Relaxed structures: I41md TaP(001) on Fm-3m TaN(100)

8 cells of TaP(001) on 9 of TaN(100), with [110] along [011]; the film is strained by −0.8% and −0.8% in the plane and +0.9% along its normal. The learned potential PET-MAD placed the film on the substrate, for up to three pairs of terminations. DFT then relaxed up to 6 Å on each side of the interface, with the rest of the substrate held and the rest of the film rigid, and the same atoms of each slab alone.

The interface (54 N, 40 P and 94 Ta atoms), relaxed in r2SCAN+rVV10:
188
Lattice="9.3095 0 0 0 9.3095 0 0 0 40.32" pbc="T T F"
N 2.826 3.003 7.108
N 5.929 3.003 7.108
N 9.032 3.003 7.108
N 2.826 6.106 7.108
N 5.929 6.106 7.108
N 9.032 6.106 7.108
N 2.826 9.209 7.108
N 5.929 9.209 7.108
N 9.032 9.209 7.108
Ta 1.272 1.448 7.469
Ta 4.376 1.448 7.469
Ta 7.479 1.448 7.469
Ta 1.272 4.551 7.469
Ta 4.376 4.551 7.469
Ta 7.479 4.551 7.469
Ta 1.272 7.654 7.469
Ta 4.376 7.654 7.469
Ta 7.479 7.654 7.469
Ta 2.865 3.025 9.394
Ta 5.969 3.025 9.394
Ta 9.072 3.025 9.394
Ta 2.865 6.128 9.394
Ta 5.969 6.128 9.394
Ta 9.072 6.128 9.394
Ta 2.865 9.231 9.394
Ta 5.969 9.231 9.394
Ta 9.072 9.231 9.394
N 1.314 1.476 9.645
N 4.418 1.476 9.645
N 7.521 1.476 9.645
N 1.314 4.58 9.645
N 4.418 4.58 9.645
N 7.521 4.58 9.645
N 1.314 7.683 9.645
N 4.418 7.683 9.645
N 7.521 7.683 9.645
N 2.802 3.011 11.649
N 5.905 3.011 11.649
N 9.009 3.011 11.649
N 2.802 6.114 11.649
N 5.905 6.114 11.649
N 9.009 6.114 11.649
N 2.802 9.217 11.649
N 5.905 9.217 11.649
N 9.009 9.217 11.649
Ta 1.259 1.462 11.86
Ta 4.362 1.462 11.86
Ta 7.465 1.462 11.86
Ta 1.259 4.565 11.86
Ta 4.362 4.565 11.86
Ta 7.465 4.565 11.86
Ta 1.259 7.668 11.86
Ta 4.362 7.668 11.86
Ta 7.465 7.668 11.86
Ta 3.093 0.157 13.812
Ta 6.198 0.18 13.838
Ta 9.273 0.182 13.846
Ta 3.105 3.277 13.837
Ta 6.183 3.261 13.834
Ta 9.293 3.259 13.83
Ta 3.109 6.351 13.845
Ta 6.185 6.37 13.829
Ta 9.301 6.38 13.817
N 1.534 1.725 14.11
N 4.63 1.707 14.115
N 1.533 4.804 14.089
N 7.734 4.813 14.102
N 1.53 7.917 14.128
N 4.649 7.918 14.129
N 7.725 7.922 14.098
N 7.731 1.716 14.178
N 4.639 4.812 14.182
N 3.032 0.11 16.032
N 6.125 3.208 16.034
N 9.267 6.34 16.032
N 9.182 0.125 16.104
N 3.04 6.268 16.108
N 6.193 0.102 16.22
N 9.259 3.17 16.176
N 3.024 3.272 16.211
N 6.093 6.341 16.185
Ta 1.52 1.63 16.313
Ta 4.521 1.608 16.328
Ta 1.367 4.721 16.277
Ta 7.718 4.798 16.282
Ta 7.649 7.753 16.291
Ta 1.501 7.896 16.274
Ta 4.556 7.914 16.342
Ta 7.669 1.741 16.413
Ta 4.661 4.755 16.417
Ta 6.151 3.23 18.235
Ta 0.083 0.04 18.305
Ta 3.005 0.076 18.317
N 1.582 4.77 18.338
Ta 0.049 6.439 18.255
Ta 2.972 6.479 18.307
N 7.683 7.974 18.364
Ta 5.944 0.334 18.516
N 1.417 1.784 18.457
Ta 3.246 3.02 18.519
Ta 9.059 3.498 18.549
Ta 6.418 6.133 18.542
N 4.738 7.798 18.514
N 7.819 1.594 18.683
N 4.511 4.897 18.689
N 1.526 7.913 18.745
N 5.067 2.152 19.544
N 7.24 4.319 19.54
Ta 8.395 0.985 20.77
Ta 3.893 5.475 20.773
Ta 1.482 7.877 20.836
Ta 6.115 7.889 20.828
Ta 3.936 1.024 20.869
Ta 1.496 3.207 20.856
Ta 8.368 5.453 20.86
Ta 6.15 3.234 21.122
P 1.486 0.901 21.744
P 1.499 5.536 21.735
P 3.815 7.882 21.744
P 8.447 7.895 21.729
P 6.206 0.872 21.892
P 8.504 3.171 21.892
P 3.792 3.291 21.899
P 6.085 5.594 21.887
Ta 2.632 2.055 23.715
Ta 0.346 4.401 23.714
Ta 2.658 6.712 23.677
Ta 7.316 6.74 23.711
Ta 4.969 9.028 23.713
Ta 0.315 9.052 23.675
Ta 7.313 2.063 23.787
Ta 4.98 4.401 23.787
P 0.335 2.059 24.689
P 4.965 2.05 24.698
P 2.645 4.399 24.689
P 7.325 4.411 24.697
P 0.334 6.73 24.663
P 4.974 6.732 24.689
P 2.642 9.037 24.666
P 7.312 9.039 24.688
Ta 1.491 0.904 26.589
Ta 6.146 0.904 26.589
Ta 3.818 3.232 26.589
Ta 8.473 3.232 26.589
Ta 1.491 5.559 26.589
Ta 6.146 5.559 26.589
Ta 3.818 7.886 26.589
Ta 8.473 7.886 26.589
P 3.82 0.904 27.55
P 8.474 0.904 27.55
P 1.492 3.231 27.55
P 6.147 3.231 27.55
P 3.82 5.558 27.55
P 8.474 5.558 27.55
P 1.492 7.886 27.55
P 6.147 7.886 27.55
Ta 0.332 2.064 29.43
Ta 4.987 2.064 29.43
Ta 2.66 4.392 29.43
Ta 7.314 4.392 29.43
Ta 0.332 6.719 29.43
Ta 4.987 6.719 29.43
Ta 2.66 9.046 29.43
Ta 7.314 9.046 29.43
P 2.66 2.065 30.411
P 7.315 2.065 30.411
P 0.333 4.392 30.411
P 4.987 4.392 30.411
P 2.66 6.72 30.411
P 7.315 6.72 30.411
P 0.333 9.047 30.411
P 4.987 9.047 30.411
Ta 3.821 0.897 32.353
Ta 8.476 0.897 32.353
Ta 1.494 3.224 32.353
Ta 6.149 3.224 32.353
Ta 3.821 5.551 32.353
Ta 8.476 5.551 32.353
Ta 1.494 7.879 32.353
Ta 6.149 7.879 32.353
P 1.492 0.897 33.289
P 6.147 0.897 33.289
P 3.82 3.225 33.289
P 8.474 3.225 33.289
P 1.492 5.552 33.289
P 6.147 5.552 33.289
P 3.82 7.88 33.289
P 8.474 7.88 33.289

The strained slab of I41md TaP(001) alone (40 P and 40 Ta atoms), relaxed in r2SCAN+rVV10:
80
Lattice="9.3095 0 0 0 9.3095 0 0 0 25.6" pbc="T T F"
Ta 3.575 0.599 6.59
Ta 8.231 0.599 6.59
Ta 1.249 2.925 6.59
Ta 5.903 2.926 6.59
Ta 3.576 5.253 6.59
Ta 8.23 5.254 6.59
Ta 1.248 7.58 6.59
Ta 5.904 7.58 6.59
P 1.248 0.598 7.439
P 5.903 0.598 7.439
P 3.576 2.926 7.439
P 8.231 2.926 7.439
P 1.248 5.253 7.439
P 5.903 5.253 7.439
P 3.576 7.581 7.439
P 8.231 7.581 7.439
Ta 2.412 1.762 9.339
Ta 7.067 1.762 9.339
Ta 0.085 4.09 9.339
Ta 4.739 4.09 9.339
Ta 2.412 6.417 9.339
Ta 7.067 6.417 9.339
Ta 0.085 8.744 9.339
Ta 4.739 8.744 9.339
P 0.085 1.762 10.306
P 4.739 1.762 10.306
P 2.412 4.09 10.306
P 7.067 4.089 10.306
P 0.085 6.417 10.306
P 4.739 6.417 10.306
P 2.412 8.744 10.306
P 7.067 8.744 10.306
Ta 1.248 0.599 12.195
Ta 5.903 0.599 12.195
Ta 3.576 2.926 12.195
Ta 8.23 2.926 12.195
Ta 1.248 5.253 12.195
Ta 5.903 5.253 12.195
Ta 3.576 7.581 12.195
Ta 8.23 7.581 12.195
P 3.577 0.598 13.156
P 8.232 0.598 13.156
P 1.25 2.925 13.156
P 5.904 2.925 13.156
P 3.577 5.252 13.156
P 8.232 5.252 13.156
P 1.25 7.58 13.156
P 5.904 7.58 13.156
Ta 0.09 1.759 15.037
Ta 4.744 1.759 15.037
Ta 2.417 4.086 15.037
Ta 7.072 4.086 15.037
Ta 0.09 6.413 15.037
Ta 4.744 6.413 15.037
Ta 2.417 8.741 15.037
Ta 7.072 8.741 15.037
P 2.417 1.759 16.017
P 7.072 1.759 16.017
P 0.09 4.087 16.017
P 4.745 4.087 16.017
P 2.417 6.414 16.017
P 7.072 6.414 16.017
P 0.09 8.741 16.017
P 4.745 8.741 16.017
Ta 3.579 0.591 17.96
Ta 8.233 0.591 17.96
Ta 1.251 2.918 17.96
Ta 5.906 2.918 17.96
Ta 3.579 5.246 17.96
Ta 8.233 5.246 17.96
Ta 1.251 7.573 17.96
Ta 5.906 7.573 17.96
P 1.25 0.592 18.895
P 5.904 0.592 18.895
P 3.577 2.919 18.895
P 8.232 2.919 18.895
P 1.25 5.246 18.895
P 5.904 5.246 18.895
P 3.577 7.574 18.895
P 8.232 7.574 18.895
